Relaxed point defects in SrCaU2O8 (R-3m)

Each is one defect in a periodic cell, named by the atoms that it adds and removes. Nearby atoms may have rearranged, and its site needn't be the most stable one. Unless it was free, the lattice is the bulk crystal's, which may come from another functional.

Rh in place of one Sr atom (Ca7O56RhSr6U14, charge +1), loosely relaxed in r2SCAN:
84
Lattice="-9.7438 3.3754 0 -1.9488 10.1261 0 -1.9488 -1.1251 -12.0576" pbc="T T T"
Sr -9.805 5.551 -12.055
Sr -7.702 8.988 -12.056
Sr -11.728 9.09 -12.053
O -3.51 -0.233 -10.963
O -10.141 3.153 -10.963
O -5.847 3.375 -10.957
O -7.803 6.73 -10.957
O -11.709 6.766 -10.957
O -3.892 7.205 -10.964
O -9.722 10.132 -10.956
O -3.897 2.174 -9.517
O -7.863 2.288 -9.513
O -9.762 5.56 -9.509
O -5.787 5.668 -9.516
O -11.739 9.047 -9.508
O -7.73 9.02 -9.509
U -5.847 3.377 -8.996
U -7.789 6.745 -8.985
U -11.704 6.751 -8.985
O -3.899 9.003 -9.035
U -9.74 10.136 -8.984
U -9.787 3.358 -8.932
U -3.894 6.794 -8.935
U -5.812 10.1 -8.936
O -5.881 1.137 -8.498
O -7.773 4.524 -8.5
O -3.895 4.468 -8.507
O -9.742 7.876 -8.534
O -1.957 1.162 -8.409
O -5.873 7.854 -8.404
O -11.661 11.237 -8.411
O -9.704 3.404 -6.97
O -5.842 3.382 -7.036
O -1.948 3.409 -7.024
O -7.822 6.749 -7.021
O -3.892 6.694 -6.977
O -9.725 10.1 -7.02
O -5.896 10.151 -6.975
Ca -5.848 1.126 -6.028
Ca -1.958 1.14 -6.028
Ca -7.779 4.512 -6.049
Ca -3.897 4.491 -6.021
Ca -9.746 7.887 -6.035
Ca -5.865 7.865 -6.008
Ca -11.685 11.237 -6.029
O -7.749 2.226 -5.081
O -9.753 5.684 -5.078
O -3.94 8.973 -5.085
O -3.918 2.276 -5.037
O -5.821 5.629 -5.036
O -11.696 8.968 -5.033
O -7.801 8.996 -5.02
O -7.771 4.523 -3.653
O -1.983 1.139 -3.646
O -5.872 7.854 -3.556
O -11.688 11.215 -3.649
O -7.765 11.242 -3.559
O -3.901 4.5 -3.523
O -9.749 7.91 -3.55
U -3.903 2.242 -3.072
U -7.833 2.279 -3.119
U -9.75 5.581 -3.119
U -5.855 5.631 -3.072
U -1.939 5.627 -3.071
U -7.798 9.002 -3.06
U -3.856 9.02 -3.121
O -9.746 3.374 -3.02
O -1.904 3.33 -2.549
O -5.914 3.357 -2.547
O -7.857 6.71 -2.542
O -3.883 6.816 -2.549
O -5.783 10.09 -2.544
O -9.747 10.204 -2.54
O -3.922 2.245 -1.1
O -9.751 5.177 -1.092
O -5.842 5.647 -1.099
O -1.935 5.612 -1.099
O -7.796 9.002 -1.1
O -3.508 9.22 -1.092
O -10.133 12.609 -1.091
Rh -0.004 0.002 -0.004
Sr -1.914 3.287 -0.004
Sr -5.941 3.39 -0.002
Sr -3.841 6.826 -0.003

Rh in place of one Sr atom (Ca7O56RhSr6U14, charge +3), loosely relaxed in r2SCAN:
84
Lattice="-9.7438 3.3754 0 -1.9488 10.1261 0 -1.9488 -1.1251 -12.0576" pbc="T T T"
Rh -3.909 8.994 -11.826
O -9.986 3.248 -11.053
O -3.677 -0.147 -11.049
O -3.895 7.015 -11.049
O -5.852 3.369 -10.915
O -7.812 6.723 -10.926
O -11.717 6.767 -10.925
O -9.725 10.125 -10.923
O -3.9 8.999 -9.772
O -3.888 2.154 -9.482
O -7.891 2.277 -9.483
O -9.781 5.555 -9.483
O -5.783 5.686 -9.481
O -7.729 9 -9.478
O -11.74 9.056 -9.478
U -9.745 3.383 -8.959
U -5.852 3.37 -8.968
U -11.701 6.73 -8.976
U -3.898 6.737 -8.957
U -7.788 6.755 -8.977
U -9.765 10.131 -8.975
U -5.866 10.121 -8.957
O -5.902 1.127 -8.5
O -7.772 4.532 -8.503
O -3.89 4.451 -8.503
O -9.751 7.868 -8.526
O -1.954 0.97 -8.437
O -5.715 7.954 -8.43
O -11.834 11.324 -8.436
O -1.946 3.339 -7.04
O -9.698 3.405 -6.993
O -5.849 3.374 -7.026
O -3.902 6.675 -6.997
O -7.776 6.779 -7.039
O -9.793 10.124 -7.038
O -5.91 10.16 -6.996
Ca -1.955 1.103 -6.017
Ca -7.791 4.506 -6.026
Ca -3.901 4.484 -5.999
Ca -9.754 7.879 -6.011
Ca -5.846 7.874 -5.995
Ca -11.716 11.255 -6.018
Ca -7.808 11.25 -6.002
O -9.751 5.678 -5.051
O -3.94 8.971 -5.065
O -7.758 2.226 -5.045
O -3.908 2.27 -5.018
O -5.833 5.61 -5.019
O -11.709 8.969 -5.023
O -7.815 8.995 -5.026
O -1.964 1.115 -3.634
O -7.805 4.506 -3.631
O -5.893 7.84 -3.554
O -11.699 11.237 -3.636
O -3.904 4.502 -3.479
O -9.759 7.926 -3.538
O -7.744 11.224 -3.544
U -3.903 2.231 -3.065
U -7.849 2.283 -3.082
U -9.759 5.563 -3.087
U -5.869 5.629 -3.065
U -1.941 5.629 -3.067
U -7.803 8.997 -3.07
U -3.853 9.016 -3.087
O -9.755 3.366 -2.944
O -5.957 3.337 -2.532
O -1.876 3.296 -2.533
O -7.9 6.684 -2.527
O -3.886 6.862 -2.526
O -5.739 10.059 -2.52
O -9.757 10.247 -2.525
O -3.931 2.239 -1.109
O -5.846 5.648 -1.108
O -1.937 5.602 -1.111
O -7.802 9 -1.117
O -9.761 5.059 -0.964
O -3.409 9.275 -0.951
O -10.235 12.661 -0.962
Sr -1.935 3.304 -0.008
Sr -5.919 3.385 -0.007
Sr -7.853 6.699 -0.007
Sr -3.857 6.797 -0.005
Sr -5.785 10.105 -0.004
Sr -9.769 10.192 -0.005

Rh in place of one Sr atom (Ca7O56RhSr6U14, charge -1), loosely relaxed in r2SCAN:
84
Lattice="-9.7438 3.3754 0 -1.9488 10.1261 0 -1.9488 -1.1251 -12.0576" pbc="T T T"
Rh -4.773 8.494 -11.299
O -3.892 0.071 -11.009
O -3.828 6.72 -11.013
O -9.688 3.41 -10.865
O -5.859 3.366 -10.924
O -7.841 6.717 -10.919
O -11.695 6.752 -10.925
O -9.744 10.125 -10.921
O -3.942 8.976 -9.557
O -3.912 2.245 -9.452
O -5.825 5.645 -9.464
O -7.773 8.996 -9.46
O -7.787 2.231 -9.421
O -9.764 5.643 -9.404
O -11.704 8.996 -9.448
U -9.741 3.382 -8.959
U -5.848 3.366 -8.955
U -11.696 6.744 -8.956
U -3.905 6.73 -8.958
U -7.784 6.76 -8.953
U -9.758 10.127 -8.951
U -5.868 10.127 -8.952
O -7.777 4.509 -8.457
O -11.733 11.254 -8.452
O -5.846 1.111 -8.435
O -1.972 1.087 -8.449
O -3.9 4.489 -8.445
O -9.744 7.899 -8.446
O -5.836 7.881 -8.363
O -9.739 3.379 -6.999
O -5.845 3.372 -6.992
O -1.948 3.365 -6.997
O -3.89 6.73 -6.973
O -7.806 6.751 -6.994
O -9.759 10.135 -6.99
O -5.859 10.141 -6.964
Ca -1.96 1.108 -6.023
Ca -7.787 4.507 -6.029
Ca -3.895 4.509 -6.025
Ca -9.739 7.874 -6.026
Ca -5.821 7.892 -6.008
Ca -7.787 11.247 -6.019
Ca -11.713 11.254 -6.023
O -7.785 2.248 -5.075
O -3.899 2.271 -5.069
O -9.747 5.616 -5.085
O -5.839 5.649 -5.081
O -11.681 8.995 -5.084
O -7.785 8.992 -5.071
O -3.884 9.007 -5.053
O -1.975 1.138 -3.618
O -7.765 4.519 -3.632
O -3.897 4.546 -3.624
O -9.739 7.865 -3.626
O -5.826 7.889 -3.597
O -11.685 11.224 -3.622
O -7.763 11.241 -3.611
U -7.792 2.259 -3.109
U -3.901 2.261 -3.095
U -9.74 5.616 -3.116
U -5.839 5.644 -3.107
U -1.94 5.627 -3.109
U -7.78 8.99 -3.1
U -3.845 9.034 -3.061
O -9.751 3.369 -2.757
O -5.822 3.389 -2.631
O -1.978 3.391 -2.63
O -7.771 6.764 -2.623
O -3.887 6.79 -2.569
O -9.726 10.103 -2.628
O -5.815 10.115 -2.563
O -9.751 5.65 -1.208
O -9.721 12.369 -1.202
O -3.919 2.268 -1.122
O -5.85 5.627 -1.127
O -1.935 5.621 -1.135
O -7.791 8.981 -1.124
O -3.775 9.072 -1.017
Sr -5.906 3.377 -0.013
Sr -1.932 3.364 -0.04
Sr -7.839 6.696 -0.013
Sr -3.895 6.751 -0.009
Sr -5.842 10.12 -0.007
Sr -9.737 10.151 -0.041

Rh in place of one Sr atom (Ca7O56RhSr6U14, atomic moments summing to 1 μB), loosely relaxed in r2SCAN:
84
Lattice="-9.7438 3.3754 0 -1.9488 10.1261 0 -1.9488 -1.1251 -12.0576" pbc="T T T"
Rh -4.63 8.578 -11.401
O -3.88 -0.014 -11.03
O -3.895 6.776 -11.04
O -9.681 3.413 -10.856
O -5.86 3.365 -10.91
O -11.701 6.749 -10.918
O -7.821 6.728 -10.91
O -9.747 10.12 -10.908
O -3.927 8.985 -9.569
O -3.909 2.203 -9.467
O -5.797 5.666 -9.455
O -11.751 9.017 -9.468
O -7.748 9.005 -9.45
O -7.787 2.225 -9.401
O -9.764 5.645 -9.395
U -9.726 3.391 -8.957
U -5.848 3.363 -8.952
U -11.696 6.738 -8.963
U -7.785 6.765 -8.951
U -3.891 6.721 -8.926
U -9.764 10.129 -8.948
U -5.867 10.14 -8.913
O -7.763 4.52 -8.468
O -9.755 7.917 -8.472
O -5.834 1.103 -8.423
O -1.981 1.074 -8.44
O -3.902 4.475 -8.444
O -5.805 7.901 -8.38
O -11.752 11.251 -8.443
O -9.727 3.386 -7.008
O -5.848 3.37 -7
O -1.943 3.367 -7.013
O -3.887 6.715 -6.96
O -7.806 6.765 -7.007
O -9.761 10.134 -6.997
O -5.86 10.146 -6.943
Ca -1.952 1.116 -6.009
Ca -7.786 4.51 -6.018
Ca -3.896 4.497 -6.005
Ca -9.744 7.876 -6.016
Ca -5.825 7.89 -5.993
Ca -7.795 11.249 -5.998
Ca -11.704 11.254 -6.01
O -7.787 2.249 -5.075
O -3.901 2.268 -5.069
O -9.744 5.62 -5.086
O -5.843 5.645 -5.086
O -11.683 8.991 -5.084
O -7.792 8.991 -5.071
O -3.885 9.005 -5.066
O -1.976 1.131 -3.621
O -7.766 4.521 -3.628
O -3.9 4.542 -3.617
O -9.744 7.866 -3.619
O -5.831 7.887 -3.601
O -11.691 11.225 -3.623
O -7.768 11.237 -3.601
U -7.796 2.26 -3.11
U -3.904 2.256 -3.098
U -9.742 5.616 -3.118
U -5.842 5.642 -3.111
U -1.945 5.624 -3.112
U -7.787 8.989 -3.099
U -3.846 9.033 -3.078
O -9.753 3.368 -2.766
O -5.827 3.384 -2.624
O -1.98 3.384 -2.624
O -7.776 6.764 -2.617
O -3.891 6.791 -2.568
O -9.736 10.104 -2.621
O -5.817 10.11 -2.561
O -9.751 5.633 -1.201
O -9.739 12.374 -1.194
O -3.924 2.262 -1.118
O -5.855 5.625 -1.126
O -1.944 5.609 -1.129
O -7.806 8.985 -1.116
O -3.756 9.084 -1.033
Sr -1.935 3.342 -0.043
Sr -5.909 3.373 -0.018
Sr -7.84 6.697 -0.017
Sr -3.906 6.738 -0.028
Sr -5.86 10.117 -0.025
Sr -9.76 10.155 -0.043

Rh in place of one Sr atom (Ca7O56RhSr6U14, charge +2, atomic moments summing to 1 μB), loosely relaxed in r2SCAN:
84
Lattice="-9.7438 3.3754 0 -1.9488 10.1261 0 -1.9488 -1.1251 -12.0576" pbc="T T T"
Sr -7.893 2.271 -12.053
Sr -11.736 9.105 -12.055
Sr -9.807 5.545 -12.046
O -3.486 -0.265 -11.014
O -10.135 3.151 -10.981
O -3.906 7.258 -11.033
O -5.84 3.376 -10.945
O -7.806 6.725 -10.949
O -11.713 6.776 -10.948
O -9.717 10.13 -10.948
O -3.891 2.149 -9.513
O -7.867 2.29 -9.499
O -9.766 5.55 -9.496
O -5.758 5.691 -9.515
O -7.705 9.023 -9.503
O -11.77 9.074 -9.51
U -5.842 3.375 -8.989
U -7.787 6.748 -8.984
U -11.707 6.752 -8.984
O -3.902 9 -9.049
U -9.738 10.141 -8.983
U -9.781 3.364 -8.936
U -3.893 6.795 -8.925
U -5.814 10.098 -8.927
O -9.749 7.884 -8.557
O -5.877 1.134 -8.491
O -7.758 4.532 -8.504
O -3.894 4.463 -8.498
O -1.96 1.146 -8.406
O -5.857 7.86 -8.391
O -11.677 11.245 -8.406
O -9.703 3.405 -6.974
O -5.839 3.379 -7.034
O -1.943 3.406 -7.029
O -3.893 6.693 -6.962
O -7.824 6.76 -7.026
O -9.733 10.101 -7.025
O -5.892 10.149 -6.963
Ca -7.775 4.515 -6.063
Ca -5.848 1.126 -6.028
Ca -1.956 1.138 -6.029
Ca -3.896 4.486 -6.016
Ca -9.748 7.891 -6.041
Ca -5.869 7.862 -5.994
Ca -11.688 11.24 -6.028
O -7.753 2.228 -5.093
O -9.751 5.684 -5.094
O -3.941 8.972 -5.083
O -3.911 2.276 -5.031
O -5.82 5.617 -5.03
O -11.701 8.971 -5.028
O -7.805 8.998 -5.022
O -1.968 1.133 -3.65
O -7.787 4.517 -3.666
O -11.684 11.231 -3.651
O -5.887 7.845 -3.553
O -9.75 7.914 -3.559
O -7.768 11.244 -3.565
O -3.895 4.493 -3.5
U -3.906 2.237 -3.073
U -7.83 2.279 -3.13
U -9.751 5.582 -3.131
U -5.857 5.629 -3.071
U -1.937 5.626 -3.072
U -7.803 9.003 -3.067
U -3.863 9.013 -3.12
O -9.742 3.378 -3.008
O -5.939 3.354 -2.553
O -3.878 6.827 -2.56
O -5.777 10.088 -2.558
O -1.875 3.304 -2.546
O -7.886 6.687 -2.541
O -9.753 10.229 -2.543
O -3.928 2.247 -1.108
O -1.932 5.601 -1.108
O -5.838 5.652 -1.107
O -7.804 9.001 -1.111
O -3.509 9.226 -1.075
O -9.738 5.119 -1.023
O -10.158 12.643 -1.043
Rh -0.001 0 0.001
Sr -1.908 3.272 -0.001
Sr -3.837 6.832 -0.01
Sr -5.752 10.107 -0.004
